Relaxed point defects in HgCd4S5 (R3m)

Each is one defect in a periodic cell, named by the atoms that it adds and removes. Nearby atoms may have rearranged, and its site needn't be the most stable one. Unless it was free, the lattice is the bulk crystal's, which may come from another functional.

P in place of one S atom (Cd28Hg7PS34, charge +1), loosely relaxed in r2SCAN+rVV10:
70
Lattice="-8.2884 -7.1779 0 2.0721 -10.7669 0 0 -2.3926 16.8995" pbc="T T T"
Hg -2.325 -3.666 0.039
Hg -4.02 -7.379 0.074
Hg -2.602 -11.06 0.291
Hg -6.562 -10.315 0.257
Hg 0.064 -6.364 0.483
S -6.215 -17.906 2.431
S -4.132 -14.329 2.444
S -6.21 -10.771 2.641
S -2.07 -10.72 2.645
S -4.197 -7.168 2.579
S -2.078 -3.553 2.552
S -0.052 -7.112 2.809
Cd -6.167 -15.535 3.344
Cd 0.062 -11.928 3.366
Cd -6.282 -8.32 3.442
Cd -4.169 -4.75 3.36
Cd -4.12 -12.031 3.464
Cd -2.169 -8.32 3.486
Cd -0.051 -4.684 3.548
S -6.21 -15.569 5.878
S -0.003 -11.947 5.889
S -6.225 -8.365 5.946
S -4.121 -4.755 5.881
S -4.154 -11.972 5.962
S -2.099 -8.378 5.989
S -0.001 -4.776 6.028
Cd -4.113 -16.715 6.715
Cd 0.006 -9.564 6.747
Cd -6.216 -13.205 6.775
Cd -2.054 -13.153 6.778
Cd -4.169 -9.583 6.803
Cd -2.098 -5.976 6.79
Cd -0.02 -2.369 6.77
S -4.071 -16.726 9.229
S -6.204 -13.189 9.296
S -2.061 -13.156 9.307
S -4.133 -9.59 9.325
S -0.006 -9.579 9.271
S -2.071 -5.97 9.31
S 0.002 -2.441 9.277
Cd -6.162 -17.951 9.894
Cd -4.129 -14.366 10.125
Cd -6.21 -10.795 10.106
Cd -4.124 -7.195 10.125
Cd -0.003 -7.189 10.091
Cd -2.056 -10.776 10.16
Cd -2.072 -3.589 10.154
S -6.056 -18.03 12.394
S -6.178 -10.803 12.642
S 0 -7.191 12.628
S -4.187 -14.416 12.667
S 0.014 -14.331 12.703
S -2.034 -10.808 12.709
S -4.064 -7.182 12.655
Cd -6.266 -15.693 13.335
Cd -2.071 -15.555 13.422
Cd -4.122 -12.023 13.435
Cd 0.163 -11.901 13.359
Cd -6.135 -8.402 13.446
Cd 0.036 -4.804 13.419
Cd -2.024 -8.408 13.516
P -6.598 -16.562 15.726
S 0.625 -11.27 15.825
S -2.205 -15.565 15.983
S -4.333 -12.127 16.005
S -5.947 -8.464 15.965
S -0.246 -4.728 15.973
S -2.093 -8.413 16.065
Hg -4.385 -16.778 16.746
Hg -8.106 -9.484 16.745

P in place of one S atom (Cd28Hg7PS34, charge +3), loosely relaxed in r2SCAN+rVV10:
70
Lattice="-8.2884 -7.1779 0 2.0721 -10.7669 0 0 -2.3926 16.8995" pbc="T T T"
Hg -4.629 -14.414 0.041
Hg -7.999 -7.23 0.083
Hg -4.068 -7.211 0.084
Hg -2.343 -3.467 0.085
Hg -6.381 -10.232 0.169
Hg -2.583 -11.134 0.256
Hg -0.618 -6.672 0.597
S -4.052 -14.332 2.465
S -2.012 -3.618 2.549
S -6.168 -17.979 2.559
S -6.158 -10.807 2.556
S -1.991 -10.733 2.587
S -4.101 -7.212 2.578
S 0.118 -7.194 2.766
Cd -5.996 -15.619 3.445
Cd 0.054 -12.008 3.431
Cd -4.091 -4.805 3.388
Cd -4.062 -11.978 3.45
Cd -6.173 -8.407 3.48
Cd -2.069 -8.369 3.527
Cd 0.048 -4.721 3.526
S -6.202 -15.547 5.926
S -4.126 -11.958 5.935
S 0.015 -11.952 5.93
S -4.138 -4.761 5.887
S -6.203 -8.363 5.969
S -2.055 -8.364 6.004
S 0.017 -4.761 6.002
Cd -4.115 -16.722 6.759
Cd -6.189 -13.162 6.769
Cd -2.05 -13.158 6.774
Cd -4.138 -9.574 6.792
Cd 0.027 -9.574 6.787
Cd -2.087 -5.948 6.769
Cd 0.004 -2.365 6.807
S -4.1 -16.708 9.276
S -6.196 -13.155 9.288
S -2.06 -13.156 9.299
S -4.137 -9.562 9.31
S 0.013 -9.563 9.317
S -2.086 -5.943 9.287
S -0.007 -2.395 9.334
Cd -6.16 -17.925 9.986
Cd -0.009 -7.145 10.008
Cd -4.129 -14.332 10.104
Cd -6.206 -10.77 10.074
Cd -2.069 -10.769 10.071
Cd -4.13 -7.171 10.083
Cd -2.083 -3.584 10.146
S -6.099 -17.985 12.564
S -6.211 -10.794 12.622
S -2.1 -10.808 12.639
S -4.112 -7.159 12.628
S -0.052 -7.099 12.57
S -4.192 -14.392 12.673
S -0.033 -14.329 12.713
Cd -6.329 -15.555 13.158
Cd 0.027 -11.91 13.268
Cd -2.048 -8.408 13.292
Cd -2.099 -15.558 13.448
Cd -4.174 -12.004 13.43
Cd -6.108 -8.437 13.425
Cd 0.001 -4.733 13.436
P -6.669 -16.735 15.593
S 0.689 -11.334 15.838
S -2.128 -8.269 15.882
S -2.353 -15.674 15.99
S -4.187 -11.999 15.994
S -6.044 -8.428 15.968
S -0.194 -4.757 15.988

P in place of one S atom (Cd28Hg7PS34, charge +2, atomic moments summing to 0.6 μB), loosely relaxed in r2SCAN+rVV10:
70
Lattice="-8.2884 -7.1779 0 2.0721 -10.7669 0 0 -2.3926 16.8995" pbc="T T T"
Hg -4.567 -14.401 0.068
Hg -4.089 -7.242 0.079
Hg -2.335 -3.499 0.068
Hg -6.412 -10.227 0.164
Hg -2.576 -11.11 0.255
Hg -0.44 -6.621 0.496
S -6.171 -17.958 2.499
S -4.051 -14.331 2.526
S -2.017 -3.594 2.548
S -6.161 -10.795 2.557
S -2.007 -10.726 2.598
S -4.122 -7.196 2.578
S 0.082 -7.171 2.759
Cd -6.049 -15.603 3.411
Cd 0.07 -11.976 3.402
Cd -4.081 -4.795 3.397
Cd -4.071 -11.978 3.466
Cd -6.201 -8.384 3.455
Cd -2.082 -8.347 3.495
Cd 0.039 -4.717 3.507
S -6.202 -15.557 5.911
S 0.011 -11.952 5.91
S -6.208 -8.366 5.948
S -4.113 -4.76 5.902
S -4.129 -11.956 5.954
S -2.069 -8.364 5.983
S 0.021 -4.777 5.986
Cd -4.105 -16.721 6.733
Cd -6.19 -13.179 6.775
Cd -2.046 -13.154 6.787
Cd -4.144 -9.568 6.801
Cd 0.017 -9.569 6.764
Cd -2.071 -5.961 6.792
Cd -0.001 -2.379 6.775
S -4.091 -16.72 9.246
S -6.196 -13.166 9.292
S -2.072 -13.165 9.314
S -4.136 -9.573 9.319
S -0.005 -9.569 9.285
S -2.067 -5.959 9.309
S -0.009 -2.428 9.288
Cd -6.171 -17.945 9.921
Cd -4.142 -14.362 10.133
Cd -6.213 -10.776 10.092
Cd -2.064 -10.776 10.112
Cd -4.129 -7.177 10.097
Cd 0.008 -7.17 10.06
Cd -2.08 -3.584 10.156
S -6.102 -18.017 12.446
S -6.207 -10.793 12.635
S -4.107 -7.167 12.633
S -0.007 -7.155 12.608
S -4.221 -14.417 12.69
S -0.027 -14.337 12.716
S -2.077 -10.812 12.67
Cd -6.311 -15.67 13.318
Cd 0.085 -11.906 13.308
Cd -2.107 -15.557 13.442
Cd -4.162 -12.02 13.415
Cd -6.15 -8.406 13.423
Cd -2.043 -8.401 13.351
Cd 0.006 -4.775 13.416
P -6.686 -16.618 15.754
S 0.664 -11.311 15.823
S -2.171 -8.275 15.921
S -2.331 -15.645 15.992
S -4.208 -12.02 15.99
S -6.023 -8.402 15.959
S -0.206 -4.74 15.978
Hg -8.062 -9.549 16.874

P in place of one S atom (Cd28Hg7PS34, atomic moments summing to 0.6 μB), relaxed in r2SCAN+rVV10:
70
Lattice="-8.2884 -7.1779 0 2.0721 -10.7669 0 0 -2.3926 16.8995" pbc="T T T"
Hg -6.21 -10.778 0.007
Hg -2.066 -10.767 0.007
Hg -2.068 -3.597 0.005
S -6.218 -17.98 2.478
S -4.167 -14.37 2.539
S -4.153 -7.174 2.542
S 0 -7.186 2.518
S -6.218 -10.769 2.552
S -2.08 -10.773 2.556
S -2.07 -3.593 2.551
Cd -6.236 -15.62 3.388
Cd -4.152 -11.983 3.376
Cd 0.01 -11.963 3.365
Cd -6.225 -8.372 3.375
Cd -2.071 -8.368 3.357
Cd -4.155 -4.781 3.369
Cd 0.004 -4.808 3.373
P -6.191 -15.559 5.879
S -4.178 -12.005 5.919
S 0.012 -11.903 5.908
S -2.139 -8.376 5.896
S -6.209 -8.348 5.912
S -4.079 -4.764 5.903
S 0.019 -4.764 5.913
Cd -4.128 -16.677 6.712
Cd -2.058 -13.144 6.735
Cd -0.03 -9.481 6.725
Cd -2.037 -5.989 6.746
Cd 0.005 -2.362 6.742
Cd -6.253 -13.21 6.818
Cd -4.182 -9.602 6.756
S -4.112 -16.752 9.269
S -2.066 -13.157 9.268
S -6.206 -13.131 9.339
S -4.139 -9.568 9.284
S -0.002 -9.569 9.265
S -2.051 -5.98 9.278
S -0.001 -2.377 9.275
Cd -6.199 -17.922 10.095
Cd -4.132 -14.368 10.113
Cd -2.07 -10.773 10.115
Cd -6.22 -10.733 10.137
Cd -4.122 -7.173 10.117
Cd 0.014 -7.186 10.12
Cd -2.066 -3.588 10.108
S -6.217 -17.939 12.631
S -4.136 -14.356 12.648
S -2.074 -10.768 12.645
S -4.136 -7.174 12.649
S 0.003 -7.188 12.65
S -2.07 -3.59 12.641
S -6.215 -10.761 12.664
Cd -6.207 -15.554 13.482
Cd -2.066 -15.552 13.489
Cd -4.143 -11.968 13.486
Cd 0.004 -11.964 13.468
Cd -6.215 -8.362 13.471
Cd -2.07 -8.378 13.483
Cd 0 -4.795 13.468
S -6.212 -15.556 16.012
S -2.067 -15.551 16.022
S -4.143 -11.968 16.019
S -0.005 -11.964 15.999
S -6.216 -8.371 16.001
S -2.083 -8.376 16.013
S 0.004 -4.813 15.999
Hg 0.001 -2.416 16.837
Hg -4.137 -16.756 16.898
Hg -4.153 -9.578 16.896
Hg -0.003 -9.572 16.878

P in place of one S atom (Cd64Hg16PS79, charge -1), relaxed in r2SCAN+rVV10:
160
Lattice="-16.5768 0 0 -8.2884 -14.3559 0 -8.2884 4.7853 16.8995" pbc="T T T"
Hg -22.786 -10.757 0.013
Hg -10.358 -10.768 0.014
Hg -8.283 -7.175 -0.001
Hg -18.651 -3.585 0.015
Hg -14.507 -3.593 0.018
Hg -10.362 -3.6 -0.001
Hg -6.223 -3.588 -0.001
Hg -16.58 0.004 0.013
Hg -12.446 -0.006 0.019
Hg -4.156 0.001 0.013
S -12.439 -7.187 2.548
S -22.796 -10.77 2.568
S -18.672 -10.781 2.56
S -14.482 -10.782 2.565
S -10.352 -10.773 2.568
S -20.708 -7.179 2.552
S -8.285 -7.181 2.557
S -16.574 -7.149 2.561
S -18.646 -3.575 2.57
S -14.506 -3.58 2.571
S -10.363 -3.589 2.557
S -6.213 -3.586 2.558
S -16.577 0.002 2.565
S -12.445 -0.003 2.572
S -8.291 0.011 2.55
S -4.137 0 2.568
Cd -24.861 -11.963 3.39
Cd -20.718 -11.962 3.388
Cd -12.432 -11.961 3.389
Cd -16.58 -11.936 3.362
Cd -22.778 -8.372 3.37
Cd -18.62 -8.389 3.356
Cd -14.529 -8.388 3.36
Cd -10.368 -8.374 3.37
Cd -20.715 -4.793 3.372
Cd -16.578 -4.788 3.389
Cd -12.437 -4.8 3.368
Cd -8.288 -4.786 3.372
Cd -18.649 -1.192 3.393
Cd -14.51 -1.197 3.396
Cd -10.357 -1.19 3.371
Cd -6.224 -1.187 3.369
S -24.863 -11.969 5.928
S -20.728 -11.967 5.933
S -16.577 -11.966 5.917
S -12.424 -11.967 5.934
S -22.792 -8.375 5.913
S -18.65 -8.372 5.912
S -14.502 -8.372 5.915
S -10.36 -8.376 5.913
S -20.719 -4.783 5.915
S -16.577 -4.776 5.934
S -12.435 -4.785 5.912
S -8.288 -4.785 5.914
S -18.643 -1.191 5.931
S -14.512 -1.193 5.932
S -10.363 -1.195 5.914
S -6.215 -1.194 5.912
Cd -24.864 -9.573 6.748
Cd -16.577 -9.571 6.745
Cd -22.791 -5.983 6.75
Cd -10.364 -5.984 6.749
Cd -20.72 -2.391 6.749
Cd -12.436 -2.394 6.748
Cd -8.289 -2.39 6.75
Cd -20.716 -9.569 6.752
Cd -12.436 -9.569 6.754
Cd -18.648 -5.987 6.753
Cd -14.506 -5.986 6.754
Cd -16.578 -2.393 6.772
Cd -18.646 1.197 6.771
Cd -14.505 1.196 6.771
Cd -10.358 1.198 6.755
Cd -6.219 1.199 6.755
S -24.865 -9.582 9.277
S -20.723 -9.569 9.29
S -16.577 -9.57 9.286
S -12.431 -9.566 9.292
S -22.795 -5.98 9.282
S -18.653 -5.981 9.291
S -14.503 -5.98 9.292
S -10.361 -5.98 9.281
S -20.711 -2.386 9.278
S -16.578 -2.392 9.305
S -12.444 -2.386 9.277
S -8.289 -2.392 9.281
S -18.647 1.197 9.304
S -14.505 1.196 9.304
S -10.359 1.194 9.292
S -6.217 1.195 9.292
Cd -26.937 -10.764 10.138
Cd -22.795 -10.765 10.138
Cd -18.65 -10.768 10.129
Cd -14.505 -10.766 10.13
Cd -24.867 -7.188 10.116
Cd -20.727 -7.177 10.138
Cd -16.578 -7.177 10.129
Cd -12.429 -7.174 10.141
Cd -22.786 -3.584 10.117
Cd -18.653 -3.59 10.139
Cd -14.504 -3.589 10.139
Cd -10.37 -3.583 10.116
Cd -20.722 -0.002 10.138
Cd -16.577 -0.001 10.144
Cd -12.431 -0.003 10.14
Cd -8.288 -0.005 10.141
S -24.87 -7.202 12.629
S -22.775 -3.578 12.63
S -10.378 -3.574 12.629
S -26.939 -10.761 12.667
S -22.794 -10.763 12.667
S -18.649 -10.767 12.663
S -14.505 -10.764 12.664
S -20.733 -7.176 12.667
S -16.58 -7.178 12.663
S -12.428 -7.168 12.67
S -18.656 -3.594 12.668
S -14.504 -3.591 12.668
S -24.863 -0.007 12.669
S -20.723 0 12.666
S -16.577 -0.001 12.674
S -12.427 -0.002 12.668
Cd -26.931 -8.366 13.537
Cd -22.809 -8.368 13.536
Cd -18.66 -8.371 13.504
Cd -14.499 -8.368 13.505
Cd -24.867 -4.788 13.458
Cd -20.737 -4.783 13.535
Cd -16.579 -4.782 13.506
Cd -12.421 -4.775 13.536
Cd -22.792 -1.21 13.534
Cd -18.653 -1.202 13.509
Cd -14.5 -1.199 13.51
Cd -10.358 -1.208 13.539
Cd -20.719 2.391 13.505
Cd -16.579 2.396 13.509
Cd -12.437 2.39 13.507
Cd -8.288 2.385 13.505
P -24.866 -4.789 15.936
S -31.089 -8.367 16.038
S -18.65 -8.378 16.036
S -16.576 -4.783 16.034
S -18.655 -1.207 16.038
S -14.492 -1.197 16.04
S -24.861 2.403 16.038
S -20.722 2.391 16.035
S -16.583 2.4 16.038
S -12.434 2.395 16.036
S -26.975 -8.372 16.056
S -22.78 -8.378 16.057
S -29.026 -4.796 16.054
S -20.707 -4.816 16.054
S -26.911 -1.169 16.057
S -22.795 -1.174 16.053
Hg -24.883 -9.533 16.881
Hg -26.793 -5.898 16.862
Hg -22.95 -5.906 16.873
Hg -24.85 -2.567 16.863
Hg -28.963 -2.399 16.882
Hg -20.752 -2.431 16.878

One Cd vacancy (Cd27Hg7S35), relaxed in r2SCAN+rVV10:
69
Lattice="10.3605 -3.589 0 -8.2884 -7.1779 0 -18.6489 -15.5522 -16.8995" pbc="T T T"
Hg -18.615 -22.357 -16.858
Hg -22.502 -22.703 -16.807
Hg -16.117 -18.893 -16.612
S -14.516 -22.75 -14.562
S -12.439 -19.195 -14.48
S -20.792 -19.104 -14.463
S -8.285 -19.123 -14.35
S -14.506 -15.584 -14.309
S -10.357 -15.539 -14.336
S -16.579 -19.151 -14.201
Cd -14.472 -20.441 -13.562
Cd -18.755 -20.319 -13.561
Cd -12.412 -16.816 -13.576
Cd -14.573 -13.145 -13.592
Cd -10.356 -20.317 -13.532
Cd -16.616 -16.718 -13.451
Cd -8.238 -16.719 -13.538
S -10.388 -20.351 -10.994
S -12.468 -16.778 -11.034
S -8.306 -16.761 -10.99
S -14.529 -13.171 -11.039
S -10.412 -13.183 -11.016
S -6.227 -13.201 -11.025
S -16.608 -16.749 -10.917
Cd -14.522 -17.993 -10.162
Cd -10.404 -17.944 -10.167
Cd -8.32 -14.358 -10.162
Cd -12.479 -14.389 -10.148
Cd -4.166 -14.383 -10.129
Cd -16.58 -14.334 -10.116
Cd -10.4 -10.814 -10.146
S -12.494 -14.396 -7.614
S -8.342 -14.36 -7.622
S -4.207 -14.41 -7.613
S -10.436 -10.869 -7.596
S -6.229 -10.827 -7.631
S -2.183 -10.77 -7.614
S -8.339 -7.203 -7.553
Cd -0.107 -12.028 -7.206
Cd -6.289 -15.542 -6.711
Cd -8.298 -11.967 -6.732
Cd -6.248 -8.46 -6.749
Cd -2.11 -8.368 -6.729
Cd -4.209 -12.052 -6.63
Cd -12.546 -12.029 -6.632
S -4.034 -12.091 -4.172
S -8.345 -11.99 -4.212
S -6.336 -8.423 -4.222
S -2.121 -8.432 -4.204
S 2.005 -8.438 -4.182
S -4.189 -4.633 -4.178
Cd -4.248 -9.718 -3.509
Cd -6.146 -5.98 -3.507
Cd -2.23 -5.988 -3.507
Cd 2.108 -5.956 -3.505
S -0.313 -12.144 -3.375
Cd -8.315 -9.655 -3.214
Cd -0.062 -9.552 -3.221
S 6.801 -5.6 -1.757
S -3.908 -9.498 -0.945
S -6.056 -6.135 -0.918
S -2.03 -5.794 -0.935
S 2.147 -5.72 -0.898
S 0.211 -9.306 -0.722
S 0.266 -2.469 -0.71
Hg 3.606 -7.524 -0.331
Hg -8.264 -7.258 -0.064
Hg 6.506 -3.612 -0.118
Hg -2.093 -3.306 -0.096

One S vacancy (Cd28Hg7S34), relaxed in r2SCAN+rVV10:
69
Lattice="10.3605 -3.589 0 -8.2884 -7.1779 0 -18.6489 -15.5522 -16.8995" pbc="T T T"
Hg -16.534 -26.014 -16.892
Hg -22.91 -22.832 -16.883
Hg -20.185 -19.348 -16.762
S -14.425 -22.693 -14.575
S -12.419 -19.21 -14.582
S -16.565 -19.17 -14.377
S -8.244 -19.118 -14.354
S -10.339 -15.573 -14.366
S -20.703 -19.136 -14.322
S -14.485 -15.573 -14.338
Cd -14.447 -20.36 -13.58
Cd -10.37 -20.273 -13.573
Cd -12.406 -16.855 -13.625
Cd -8.176 -16.684 -13.613
Cd -14.548 -13.157 -13.557
Cd -18.615 -20.363 -13.489
Cd -16.559 -16.79 -13.52
S -12.428 -16.754 -11.052
S -10.366 -20.317 -11.019
S -16.579 -16.75 -10.971
S -8.268 -16.722 -11.048
S -14.525 -13.152 -11.003
S -10.37 -13.154 -10.958
S -6.201 -13.152 -11.029
Cd -14.486 -17.943 -10.153
Cd -10.343 -17.916 -10.175
Cd -12.458 -14.368 -10.158
Cd -8.269 -14.344 -10.16
Cd -16.597 -14.351 -10.129
Cd -4.139 -14.346 -10.144
Cd -10.38 -10.748 -10.134
S -12.472 -14.295 -7.598
S -8.309 -14.329 -7.617
S -4.174 -14.338 -7.593
S -10.394 -10.742 -7.585
S -6.212 -10.742 -7.603
S -2.098 -10.735 -7.62
S -8.358 -7.179 -7.578
Cd -6.252 -15.542 -6.752
Cd -8.298 -11.931 -6.78
Cd -6.248 -8.341 -6.767
Cd -2.109 -8.335 -6.777
Cd -0.075 -11.957 -6.682
Cd -12.463 -11.907 -6.685
Cd -4.147 -11.949 -6.725
S -8.321 -11.916 -4.233
S -4.194 -11.933 -4.173
S 2.01 -8.363 -4.209
S -6.276 -8.312 -4.219
S -2.123 -8.324 -4.234
S -0.142 -11.987 -4.12
S -4.187 -4.647 -4.12
Cd -0.062 -9.552 -3.37
Cd -8.348 -9.529 -3.379
Cd -4.209 -9.512 -3.37
Cd -6.25 -5.931 -3.358
Cd -2.109 -5.926 -3.4
Cd 2.003 -5.961 -3.348
Cd -2.212 -13.075 -3.052
S -4.048 -9.635 -0.855
S -2.094 -6.002 -0.854
S -0.177 -9.761 -0.838
S 2.124 -6.099 -0.833
S -6.118 -5.728 -0.825
S 0.102 -2.243 -0.845
Hg 4.763 -6.747 -0.317
Hg 6.191 -4.36 -0.314
Hg 2.154 -3.678 -0.072
Hg -0.006 -7.305 -0.028

One interstitial Ag atom (AgCd28Hg7S35), relaxed in r2SCAN+rVV10 with the lattice free:
71
Lattice="-10.3952 -3.601 0 8.3162 -7.202 0 -24.9486 4.8014 16.9534" pbc="T T T"
Hg -4.289 -7.322 0.068
Hg 0.001 -7.204 0.088
Hg -6.069 -3.658 0.068
Hg 2.043 -3.431 0.068
Ag -2.078 -1.202 0.588
S -10.408 -3.615 2.524
S -2.082 -3.585 2.524
S -4.14 -0.008 2.524
S -8.309 -7.211 2.592
S -4.155 -7.195 2.592
S 0.001 -7.204 2.601
S -6.245 -3.605 2.592
Cd -6.225 -8.426 3.406
Cd -8.34 -4.802 3.406
Cd -4.144 -4.783 3.406
Cd -0.021 -4.782 3.398
Cd -10.402 -1.232 3.398
Cd -6.207 -1.194 3.398
Cd -12.474 -4.803 3.521
S -10.39 -8.402 5.936
S -8.317 -4.802 5.942
S -4.155 -4.803 5.942
S -14.553 -1.205 5.942
S -10.399 -1.2 5.936
S -6.237 -1.208 5.936
S -12.474 -4.803 6.013
Cd -14.573 -6.016 6.8
Cd -10.374 -6.015 6.8
Cd -6.236 -6.004 6.768
Cd -16.631 -2.41 6.769
Cd -12.474 -2.379 6.8
Cd -8.322 -2.4 6.769
Cd -10.389 1.202 6.769
S -14.554 -6.01 9.331
S -10.388 -6.002 9.331
S -20.78 -2.394 9.303
S -16.629 -2.415 9.303
S -12.478 -2.398 9.331
S -8.327 -2.399 9.303
S -14.553 1.198 9.306
Cd -16.649 -7.202 10.13
Cd -18.711 -3.603 10.143
Cd -16.625 -0.018 10.13
Cd -12.464 0.012 10.13
Cd -14.556 -3.608 10.155
Cd -10.397 -3.597 10.155
Cd -20.784 -0.003 10.155
S -22.841 -3.585 12.668
S -18.711 -3.603 12.678
S -14.554 -3.608 12.695
S -10.398 -3.6 12.695
S -24.978 0.013 12.668
S -20.785 0 12.695
S -16.63 -0.036 12.668
Cd -20.78 -4.8 13.527
Cd -16.64 -4.797 13.527
Cd -27.032 -1.23 13.461
Cd -22.89 -1.184 13.461
Cd -18.712 -1.212 13.527
Cd -14.526 -1.193 13.461
Cd -20.79 2.399 13.518
S -24.705 -4.734 15.999
S -27.088 -1.447 15.999
S -23.05 -1.027 15.999
S -18.722 -1.262 16.068
S -31.185 -1.202 16.061
S -29.048 2.419 16.068
S -24.994 2.438 16.068
Hg -26.74 -5.8 16.832
Hg -21.109 -2.256 16.832
Hg -26.994 0.848 16.832

One interstitial Zn atom (Cd28Hg7S35Zn), relaxed in r2SCAN+rVV10 with the lattice free:
71
Lattice="-10.3039 -3.6398 -0.0349 8.2434 -7.2805 -0.0593 -8.2367 -9.56 16.756" pbc="T T T"
Hg 0.117 -7.58 -0.051
Hg -4.283 -7.763 0.001
Hg 3.736 -7.245 -0.002
Hg -5.853 -3.955 -0.007
Hg 1.902 -3.504 0.007
Zn -2.068 -2.974 0.224
S -2.034 -10.662 2.418
S -4.082 -7.054 2.432
S 0.004 -7.061 2.436
S -8.229 -7.051 2.502
S 4.083 -7.019 2.523
S -6.158 -3.455 2.498
S -2.037 -3.229 2.529
Cd -0.03 -4.627 3.238
Cd -4.11 -11.78 3.328
Cd -6.152 -8.255 3.307
Cd -2.039 -8.298 3.309
Cd 2.053 -8.333 3.277
Cd -8.247 -4.639 3.31
Cd -4.048 -4.612 3.256
S 0.006 -11.983 5.788
S -4.126 -11.923 5.848
S 2.049 -8.387 5.804
S -10.305 -8.331 5.755
S -6.163 -8.316 5.836
S -2.06 -8.327 5.842
S -4.073 -4.687 5.799
Cd -8.242 -9.607 6.522
Cd -6.174 -13.224 6.605
Cd -2.069 -13.218 6.575
Cd -6.139 -5.898 6.636
Cd -0.016 -9.597 6.656
Cd -4.118 -9.538 6.722
Cd -2.036 -5.926 6.677
S -6.168 -13.254 9.144
S -2.058 -13.219 9.115
S -8.236 -9.687 9.053
S -12.357 -9.59 9.173
S -0.009 -9.615 9.187
S -6.142 -5.943 9.172
S -4.124 -9.588 9.252
Cd -8.223 -7.269 9.771
Cd -8.238 -14.473 9.961
Cd -4.093 -14.476 9.968
Cd -6.196 -10.859 10.014
Cd -10.299 -10.846 9.97
Cd -2.059 -10.84 10.048
Cd -4.107 -7.178 10.073
S 0.019 -14.675 12.216
S -8.273 -14.5 12.506
S -4.09 -14.49 12.505
S -10.311 -10.851 12.499
S -12.322 -14.483 12.567
S -6.2 -10.894 12.553
S -14.4 -10.846 12.577
Cd -10.287 -15.925 13.085
Cd -6.171 -15.71 13.29
Cd -2.01 -15.728 13.326
Cd -4.109 -12.091 13.334
Cd -12.323 -12.064 13.433
Cd -8.294 -12.102 13.375
Cd -6.198 -8.459 13.364
S -10.298 -17.171 15.308
S -2.213 -15.995 15.846
S -14.383 -15.811 15.849
S -6.378 -15.473 15.819
S -16.165 -12.235 15.849
S -8.364 -11.848 15.917
S -12.305 -11.876 15.99
Hg -10.415 -14.863 16.257
Hg -10.158 -20.313 16.575

One interstitial O atom (Cd28Hg7OS35), relaxed in r2SCAN+rVV10 with the lattice free:
71
Lattice="10.3542 3.5785 -0.1047 2.0563 10.7775 -0.0677 16.4042 19.0631 16.7143" pbc="T T T"
Hg 6.118 3.471 -0.066
Hg 8.061 7.108 -0.077
Hg 5.986 10.596 -0.074
Hg 12.227 14.262 -0.131
Hg 3.61 6.827 0.193
S 12.362 7.138 2.415
S 10.288 10.727 2.419
S 8.236 14.324 2.42
S 12.351 14.329 2.41
S 8.225 7.148 2.456
S 6.151 10.742 2.452
S 4.09 7.151 2.59
Cd 6.153 13.153 3.247
Cd 14.435 13.164 3.228
Cd 12.36 16.73 3.216
Cd 6.193 5.922 3.335
Cd 8.229 9.544 3.292
Cd 12.338 9.519 3.278
Cd 10.295 13.112 3.262
S 12.368 16.72 5.75
S 16.535 16.73 5.681
S 8.237 9.539 5.828
S 12.364 9.531 5.804
S 10.305 13.139 5.796
S 14.453 13.134 5.76
S 8.223 16.738 5.798
Cd 14.472 15.548 6.548
Cd 16.508 19.116 6.544
Cd 12.384 11.935 6.611
Cd 16.526 11.935 6.604
Cd 10.299 15.539 6.626
Cd 12.36 19.106 6.606
Cd 8.236 11.94 6.65
S 12.392 11.946 9.142
S 18.611 15.527 9.078
S 14.523 15.565 9.075
S 12.39 19.092 9.136
S 16.509 19.143 9.075
S 18.597 22.72 9.068
S 10.313 15.557 9.157
Cd 12.445 14.376 9.859
Cd 18.58 17.937 9.875
Cd 12.384 21.496 9.913
Cd 16.524 21.536 9.927
Cd 20.664 21.523 9.937
Cd 16.554 14.337 9.979
Cd 14.479 17.928 10.008
S 22.778 25.109 12.342
S 12.55 14.442 12.386
S 18.629 17.956 12.408
S 18.62 25.124 12.442
S 14.544 17.912 12.535
S 16.537 21.529 12.46
S 20.688 21.6 12.464
Cd 22.879 27.584 12.813
Cd 22.772 20.375 13.241
Cd 14.484 20.319 13.315
Cd 18.644 20.351 13.269
Cd 16.561 23.924 13.303
Cd 16.668 16.711 13.419
Cd 20.719 24.046 13.358
O 21.372 26.686 15.185
S 22.714 27.489 15.377
S 24.565 23.787 15.738
S 26.624 27.36 15.709
S 24.493 30.948 15.683
S 18.317 20.123 15.786
S 20.384 23.656 15.833
S 18.265 27.363 15.837
Hg 26.507 29.746 16.569
Hg 18.251 22.471 16.68
